Relaxed surfaces of Ba4ZrAs4 (P42/nmc)

Miller indices refer to the conventional cell with roughly a = 9.5 Å, c = 7.2 Å. A slab's termination, or an adsorbate's site, needn't be the most stable one. Unless it was free, the lattice is the bulk crystal's, which may come from another functional.

A (110) slab with O added as an adsorbate (16 As, 16 Ba, 1 O and 4 Zr atoms), relaxed in r2SCAN+rVV10 with the first 22 atoms held:
37
Lattice="7.1314 0 0 0 13.3236 0 0 0 26.1317" pbc="T T F"
Ba 0.559 1.36 6.729
Ba 3.006 5.302 6.729
Ba 6.572 8.022 6.729
Ba 4.125 11.964 6.729
As 3.788 1.908 6.964
As 6.909 4.754 6.964
As 3.343 8.57 6.964
As 0.223 11.415 6.964
Zr 5.349 3.331 8.464
Zr 1.783 9.993 8.464
As 6.799 1.768 9.978
As 3.898 4.894 9.978
As 0.332 8.43 9.978
As 3.233 11.555 9.978
Ba 2.977 1.528 10.333
Ba 0.589 5.133 10.333
Ba 4.155 8.19 10.333
Ba 6.542 11.795 10.333
Ba 6.542 1.528 13.299
Ba 4.155 5.133 13.299
Ba 0.589 8.19 13.299
Ba 2.977 11.795 13.299
As 3.264 1.758 13.637
As 6.819 11.605 13.649
As 0.405 4.844 13.697
As 3.961 8.433 13.68
Zr 5.393 10.034 15.189
Zr 1.832 3.194 15.292
O 1.618 1.49 16.645
As 3.387 4.725 16.659
As 6.996 8.696 16.69
As 3.776 11.374 16.683
As 6.995 2.15 16.814
Ba 6.578 5.477 16.81
Ba 0.608 12.236 16.801
Ba 3.02 8.067 16.922
Ba 4.047 1.214 17.043

A (110) slab with O added as an adsorbate (16 As, 16 Ba, 1 O and 4 Zr atoms), relaxed in r2SCAN+rVV10 with the first 22 atoms held:
37
Lattice="7.1314 0 0 0 13.3236 0 0 0 26.1317" pbc="T T F"
Ba 0.559 1.36 6.729
Ba 3.006 5.302 6.729
Ba 6.572 8.022 6.729
Ba 4.125 11.964 6.729
As 3.788 1.908 6.964
As 6.909 4.754 6.964
As 3.343 8.57 6.964
As 0.223 11.415 6.964
Zr 5.349 3.331 8.464
Zr 1.783 9.993 8.464
As 6.799 1.768 9.978
As 3.898 4.894 9.978
As 0.332 8.43 9.978
As 3.233 11.555 9.978
Ba 2.977 1.528 10.333
Ba 0.589 5.133 10.333
Ba 4.155 8.19 10.333
Ba 6.542 11.795 10.333
Ba 6.542 1.528 13.299
Ba 4.155 5.133 13.299
Ba 0.589 8.19 13.299
Ba 2.977 11.795 13.299
As 0.252 4.954 13.559
As 3.131 1.822 13.703
As 6.843 11.521 13.744
As 3.982 8.434 13.761
Zr 1.669 3.485 15.169
Zr 5.459 9.925 15.328
O 0.001 8.365 15.77
As 3.179 4.997 16.605
As 3.774 11.518 16.588
As 0.058 2.157 16.684
Ba 6.393 5.775 16.69
Ba 4.038 1.565 16.926
Ba 2.563 8.301 16.852
Ba 0.549 12.308 16.899
As 6.525 8.908 17.535

A (110) slab with O added as an adsorbate (16 As, 16 Ba, 1 O and 4 Zr atoms), relaxed in r2SCAN+rVV10 with the first 22 atoms held:
37
Lattice="7.1314 0 0 0 13.3236 0 0 0 26.1317" pbc="T T F"
Ba 0.559 1.36 6.729
Ba 3.006 5.302 6.729
Ba 6.572 8.022 6.729
Ba 4.125 11.964 6.729
As 3.788 1.908 6.964
As 6.909 4.754 6.964
As 3.343 8.57 6.964
As 0.223 11.415 6.964
Zr 5.349 3.331 8.464
Zr 1.783 9.993 8.464
As 6.799 1.768 9.978
As 3.898 4.894 9.978
As 0.332 8.43 9.978
As 3.233 11.555 9.978
Ba 2.977 1.528 10.333
Ba 0.589 5.133 10.333
Ba 4.155 8.19 10.333
Ba 6.542 11.795 10.333
Ba 6.542 1.528 13.299
Ba 4.155 5.133 13.299
Ba 0.589 8.19 13.299
Ba 2.977 11.795 13.299
As 0.326 4.854 13.555
As 3.223 1.743 13.679
As 3.98 8.443 13.686
As 6.876 11.56 13.703
Zr 1.764 3.362 15.143
Zr 5.291 10.118 15.186
O 0.583 7.721 15.878
As 3.337 4.817 16.592
As 0.196 2.027 16.694
Ba 6.64 5.557 16.746
As 3.829 11.517 16.722
Ba 2.845 8.061 16.874
Ba 0.586 12.172 16.897
Ba 4.144 1.541 16.958
As 6.695 8.825 17.042

A (110) slab (16 As, 16 Ba and 4 Zr atoms), relaxed in r2SCAN+rVV10 with the first 22 atoms held:
36
Lattice="7.1314 0 0 0 13.3236 0 0 0 26.1317" pbc="T T F"
Ba 0.559 1.36 6.729
Ba 3.006 5.302 6.729
Ba 6.572 8.022 6.729
Ba 4.125 11.964 6.729
As 3.788 1.908 6.964
As 6.909 4.754 6.964
As 3.343 8.57 6.964
As 0.223 11.415 6.964
Zr 5.349 3.331 8.464
Zr 1.783 9.993 8.464
As 6.799 1.768 9.978
As 3.898 4.894 9.978
As 0.332 8.43 9.978
As 3.233 11.555 9.978
Ba 2.977 1.528 10.333
Ba 0.589 5.133 10.333
Ba 4.155 8.19 10.333
Ba 6.542 11.795 10.333
Ba 6.542 1.528 13.299
Ba 4.155 5.133 13.299
Ba 0.589 8.19 13.299
Ba 2.977 11.795 13.299
As 3.23 1.771 13.654
As 0.327 4.897 13.653
As 3.9 8.432 13.654
As 6.801 11.558 13.654
Zr 1.78 3.335 15.168
Zr 5.349 9.995 15.168
As 0.219 1.911 16.667
As 3.338 4.76 16.664
As 6.909 8.574 16.668
As 3.786 11.418 16.664
Ba 4.121 1.365 16.906
Ba 6.569 5.306 16.904
Ba 3.005 8.026 16.903
Ba 0.556 11.972 16.904

A (110) slab with S added as an adsorbate (16 As, 16 Ba, 1 S and 4 Zr atoms), relaxed in r2SCAN+rVV10 with the first 22 atoms held:
37
Lattice="7.1314 0 0 0 13.3236 0 0 0 26.1317" pbc="T T F"
Ba 0.559 1.36 6.729
Ba 3.006 5.302 6.729
Ba 6.572 8.022 6.729
Ba 4.125 11.964 6.729
As 3.788 1.908 6.964
As 6.909 4.754 6.964
As 3.343 8.57 6.964
As 0.223 11.415 6.964
Zr 5.349 3.331 8.464
Zr 1.783 9.993 8.464
As 6.799 1.768 9.978
As 3.898 4.894 9.978
As 0.332 8.43 9.978
As 3.233 11.555 9.978
Ba 2.977 1.528 10.333
Ba 0.589 5.133 10.333
Ba 4.155 8.19 10.333
Ba 6.542 11.795 10.333
Ba 6.542 1.528 13.299
Ba 4.155 5.133 13.299
Ba 0.589 8.19 13.299
Ba 2.977 11.795 13.299
As 0.317 4.906 13.626
As 3.884 8.451 13.64
As 6.806 11.577 13.647
As 3.233 1.773 13.701
Zr 5.423 9.946 15.095
Zr 1.761 3.368 15.17
As 3.954 11.643 16.526
As 0.169 1.974 16.668
As 3.289 4.852 16.654
As 6.888 8.591 16.658
Ba 6.562 5.339 16.904
Ba 0.553 12.003 17.031
Ba 4.059 1.543 17.085
Ba 3.037 8.226 17.052
S 3.048 10.995 18.506

A (110) slab with S added as an adsorbate (16 As, 16 Ba, 1 S and 4 Zr atoms), relaxed in r2SCAN+rVV10 with the first 22 atoms held:
37
Lattice="7.1314 0 0 0 13.3236 0 0 0 26.1317" pbc="T T F"
Ba 0.559 1.36 6.729
Ba 3.006 5.302 6.729
Ba 6.572 8.022 6.729
Ba 4.125 11.964 6.729
As 3.788 1.908 6.964
As 6.909 4.754 6.964
As 3.343 8.57 6.964
As 0.223 11.415 6.964
Zr 5.349 3.331 8.464
Zr 1.783 9.993 8.464
As 6.799 1.768 9.978
As 3.898 4.894 9.978
As 0.332 8.43 9.978
As 3.233 11.555 9.978
Ba 2.977 1.528 10.333
Ba 0.589 5.133 10.333
Ba 4.155 8.19 10.333
Ba 6.542 11.795 10.333
Ba 6.542 1.528 13.299
Ba 4.155 5.133 13.299
Ba 0.589 8.19 13.299
Ba 2.977 11.795 13.299
As 3.247 1.74 13.639
As 0.355 4.879 13.665
As 3.859 8.442 13.655
As 6.77 11.549 13.685
Zr 1.802 3.302 15.164
Zr 5.266 10.014 15.16
As 6.988 8.479 16.416
As 3.422 4.687 16.636
As 0.283 1.825 16.671
As 3.811 11.362 16.74
Ba 4.157 1.369 16.911
Ba 0.542 11.884 16.979
Ba 6.699 5.258 17.083
Ba 3.03 7.926 17.105
S 0.247 8 18.577

A (110) slab with S added as an adsorbate (16 As, 16 Ba, 1 S and 4 Zr atoms), relaxed in r2SCAN+rVV10 with the first 22 atoms held:
37
Lattice="7.1314 0 0 0 13.3236 0 0 0 26.1317" pbc="T T F"
Ba 0.559 1.36 6.729
Ba 3.006 5.302 6.729
Ba 6.572 8.022 6.729
Ba 4.125 11.964 6.729
As 3.788 1.908 6.964
As 6.909 4.754 6.964
As 3.343 8.57 6.964
As 0.223 11.415 6.964
Zr 5.349 3.331 8.464
Zr 1.783 9.993 8.464
As 6.799 1.768 9.978
As 3.898 4.894 9.978
As 0.332 8.43 9.978
As 3.233 11.555 9.978
Ba 2.977 1.528 10.333
Ba 0.589 5.133 10.333
Ba 4.155 8.19 10.333
Ba 6.542 11.795 10.333
Ba 6.542 1.528 13.299
Ba 4.155 5.133 13.299
Ba 0.589 8.19 13.299
Ba 2.977 11.795 13.299
As 3.881 8.436 13.616
As 3.191 1.774 13.696
As 0.4 4.86 13.702
As 6.796 11.546 13.682
Zr 5.325 9.966 15.152
Zr 1.785 3.31 15.271
As 7.118 1.551 16.432
As 3.55 4.813 16.511
As 6.886 8.511 16.637
As 3.771 11.351 16.692
Ba 3.039 7.943 16.871
Ba 3.924 1.29 17.01
Ba 6.612 5.282 16.979
Ba 0.552 11.703 17.026
S 1.252 2.795 17.839
